Relaxed surfaces of Pt4Te3Hg (Cm)

Miller indices refer to the conventional cell with roughly a = 13.9 Å, b = 4.0 Å, c = 6.7 Å, beta = 96.7°. A slab's termination, or an adsorbate's site, needn't be the most stable one. Unless it was free, the lattice is the bulk crystal's, which may come from another functional.

A (100) slab (2 Hg, 8 Pt and 6 Te atoms), relaxed in RPBE with the first 10 atoms held:
16
Lattice="4.0074 0 0 0 6.6582 0 0 0 25.6983" pbc="T T F"
Te 0 0.369 5.835
Te 2.004 3.804 5.929
Pt 0 2.673 7.143
Pt 2.004 6.043 7.242
Pt 2.004 1.679 8.726
Pt 0 4.908 8.682
Te 0 0.542 9.949
Hg 2.004 3.946 10.415
Te 2.004 6.217 12.783
Te 0 3.007 12.862
Pt 2.004 1.867 14.129
Pt 0 5.23 14.193
Pt 2.004 4.137 15.65
Pt 0 0.837 15.685
Te 2.004 6.407 16.958
Hg 0 3.135 17.388

A (100) slab (2 Hg, 8 Pt and 6 Te atoms), relaxed in RPBE with the first 10 atoms held:
16
Lattice="4.0074 0 0 0 6.6582 0 0 0 25.6983" pbc="T T F"
Hg 0 3.138 5.824
Te 2.004 6.407 6.262
Pt 0 0.844 7.528
Pt 2.004 4.133 7.567
Pt 0 5.236 9.02
Pt 2.004 1.863 9.105
Te 0 3.007 10.336
Te 2.004 6.217 10.415
Hg 2.004 3.946 12.783
Te 0 0.542 13.249
Pt 2.004 1.68 14.511
Pt 0 4.919 14.58
Pt 2.004 6.051 16.002
Pt 0 2.679 16.09
Te 2.004 3.805 17.309
Te 0 0.381 17.404

A (100) slab with H added as an adsorbate (1 H, 4 Hg, 16 Pt and 12 Te atoms), relaxed in RPBE with the first 20 atoms held:
33
Lattice="4.0074 6.6582 0 -4.0074 6.6582 0 0 0 25.6983" pbc="T T F"
Te 0 0.369 5.835
Te 0 7.027 5.835
Te -2.004 3.804 5.929
Te 2.004 3.804 5.929
Pt 0 2.673 7.143
Pt 0 9.331 7.143
Pt -2.004 6.043 7.242
Pt 2.004 6.043 7.242
Pt 0 4.908 8.682
Pt -2.004 8.337 8.726
Pt 2.004 8.337 8.726
Pt 0 11.566 8.682
Te 0 0.542 9.949
Te 0 7.201 9.949
Hg -2.004 3.946 10.415
Hg 2.004 3.946 10.415
Te -2.004 6.217 12.783
Te 2.004 6.217 12.783
Te 0 3.007 12.862
Te 0 9.665 12.862
Pt 2.009 8.516 14.142
Pt 0.002 5.223 14.218
Pt -2.003 8.475 14.151
Pt 0 11.885 14.217
H 1.477 2.529 15.614
Pt -2.005 4.113 15.67
Pt 0.009 7.473 15.72
Pt -0.007 0.826 15.756
Pt 1.991 4.194 15.795
Te -1.994 6.367 16.986
Te 2.009 6.459 17.053
Hg 0.026 9.777 17.457
Hg -0.105 3.176 17.584

A (100) slab with H added as an adsorbate (1 H, 4 Hg, 16 Pt and 12 Te atoms), relaxed in RPBE with the first 20 atoms held:
33
Lattice="4.0074 6.6582 0 -4.0074 6.6582 0 0 0 25.6983" pbc="T T F"
Hg 0 3.138 5.824
Hg 0 9.796 5.824
Te -2.004 6.407 6.262
Te 2.004 6.407 6.262
Pt 0 0.844 7.528
Pt 0 7.502 7.528
Pt -2.004 4.133 7.567
Pt 2.004 4.133 7.567
Pt 0 5.236 9.02
Pt 0 11.894 9.02
Pt -2.004 8.521 9.105
Pt 2.004 8.521 9.105
Te 0 3.007 10.336
Te 0 9.665 10.336
Te -2.004 6.217 10.415
Te 2.004 6.217 10.415
Hg -2.004 3.946 12.783
Hg 2.004 3.946 12.783
Te 0 0.542 13.249
Te 0 7.201 13.249
Pt -2.004 8.304 14.545
Pt -0.011 4.946 14.564
Pt 2.002 8.305 14.57
Pt 0.001 11.58 14.608
H 0.623 3.296 14.715
Pt -2.026 6.04 16.065
Pt 2.005 6.026 16.053
Pt -0.014 9.344 16.125
Pt -0.006 2.63 16.187
Te -2.027 3.804 17.384
Te 2.022 3.808 17.428
Te -0.004 7.039 17.423
Te -0.019 0.358 17.492

A (100) slab with H added as an adsorbate (1 H, 4 Hg, 16 Pt and 12 Te atoms), relaxed in RPBE with the first 20 atoms held:
33
Lattice="4.0074 6.6582 0 -4.0074 6.6582 0 0 0 25.6983" pbc="T T F"
Te 0 0.369 5.835
Te 0 7.027 5.835
Te -2.004 3.804 5.929
Te 2.004 3.804 5.929
Pt 0 2.673 7.143
Pt 0 9.331 7.143
Pt -2.004 6.043 7.242
Pt 2.004 6.043 7.242
Pt 0 4.908 8.682
Pt -2.004 8.337 8.726
Pt 2.004 8.337 8.726
Pt 0 11.566 8.682
Te 0 0.542 9.949
Te 0 7.201 9.949
Hg -2.004 3.946 10.415
Hg 2.004 3.946 10.415
Te -2.004 6.217 12.783
Te 2.004 6.217 12.783
Te 0 3.007 12.862
Te 0 9.665 12.862
Pt -2.004 8.527 14.15
Pt 2.004 8.531 14.137
Pt 0.007 5.229 14.189
Pt -0.007 11.888 14.189
Pt -2.004 4.165 15.638
Pt -0.004 0.826 15.681
Pt 2.004 4.109 15.743
Pt 0.004 7.484 15.681
Te -2.004 6.433 16.958
Te 2.004 6.448 16.978
H 2.004 3.575 17.256
Hg -0.237 3.057 17.47
Hg 0.237 9.715 17.47
